Relaxed structures: R-3m RbErS2(0001) on Fm-3m SrF2(111)

2 cells of RbErS2(0001) on 2 of SrF2(111), with [11-20] along [10-1]; the film is strained by +2.1% and +2.1% in the plane and −1.5% along its normal. The learned potential PET-MAD placed the film on the substrate, for up to three pairs of terminations. DFT then relaxed up to 6 Å on each side of the interface, with the rest of the substrate held and the rest of the film rigid, and the same atoms of each slab alone.

The interface (6 Er, 24 F, 6 Rb, 12 S and 12 Sr atoms), relaxed in r2SCAN+rVV10:
60
Lattice="4.0827 0 0 0 7.0715 0 0 0 56" pbc="T T F"
F 0.004 0.002 6.932
F 2.046 3.538 6.932
Sr 2.043 1.178 7.747
Sr 0.002 4.714 7.747
F 0.004 2.357 8.586
F 2.045 5.893 8.586
F 2.043 1.18 10.224
F 0.001 4.716 10.224
Sr 4.081 2.357 11.063
Sr 2.039 5.893 11.063
F 0 0 11.9
F 2.041 3.536 11.9
F 0 2.357 13.567
F 2.041 5.893 13.567
Sr 0 0 14.4
Sr 2.041 3.536 14.4
F 2.041 1.179 15.233
F 0 4.714 15.233
F 0 0 16.9
F 2.041 3.536 16.9
Sr 2.041 1.179 17.734
Sr 0 4.714 17.734
F 0 2.357 18.567
F 2.041 5.893 18.567
F 2.041 1.179 20.234
F 0 4.714 20.234
Sr 0.001 2.341 21.056
Sr 2.042 5.906 21.065
F 2.042 3.542 21.871
F 0.001 7.059 21.93
F 0.004 2.313 23.533
F 2.045 5.927 23.556
Sr 2.046 3.556 24.289
Sr 0.003 7.034 24.46
F 0.004 4.642 25.081
F 2.046 1.257 25.217
Rb 0.016 2.461 27.17
S 0.018 0.075 29.106
S 2.058 3.635 29.133
Er 0.018 4.831 30.534
Er 2.059 1.236 30.552
S 0.018 2.447 31.965
S 2.059 5.974 31.98
Rb 0.018 0.084 34.295
Rb 2.06 3.62 34.295
S 2.059 1.264 36.615
S 0.017 4.8 36.615
Er 0.018 2.441 38.041
Er 2.06 5.976 38.041
S 0.018 0.084 39.468
S 2.06 3.62 39.468
Rb 2.06 1.262 41.786
Rb 0.018 4.798 41.786
S 0.016 2.425 44.087
S 2.058 5.994 44.088
Er 2.058 3.643 45.533
Er 0.016 0.065 45.582
S 2.058 1.275 47.025
S 0.019 4.788 46.996
Rb 0.018 2.47 49.06

The strained slab of R-3m RbErS2(0001) alone (6 Er, 6 Rb and 12 S atoms), relaxed in r2SCAN+rVV10:
24
Lattice="4.0827 0 0 0 7.0715 0 0 0 35.84" pbc="T T F"
Rb 0.027 2.399 6.992
S 0.027 0.07 9.002
S 2.069 3.592 8.978
Er 2.069 1.217 10.436
Er 0.028 4.805 10.396
S 0.027 2.437 11.843
S 2.069 5.941 11.844
Rb 0.027 0.064 14.175
Rb 2.069 3.6 14.175
S 2.067 1.244 16.495
S 0.026 4.78 16.495
Er 0.027 2.421 17.921
Er 2.068 5.957 17.921
S 0.027 0.064 19.347
S 2.068 3.6 19.347
Rb 2.069 1.243 21.666
Rb 0.027 4.779 21.666
S 0.025 2.405 23.966
S 2.066 5.974 23.967
Er 2.066 3.623 25.413
Er 0.025 0.045 25.462
S 2.067 1.255 26.904
S 0.028 4.768 26.875
Rb 0.026 2.45 28.939
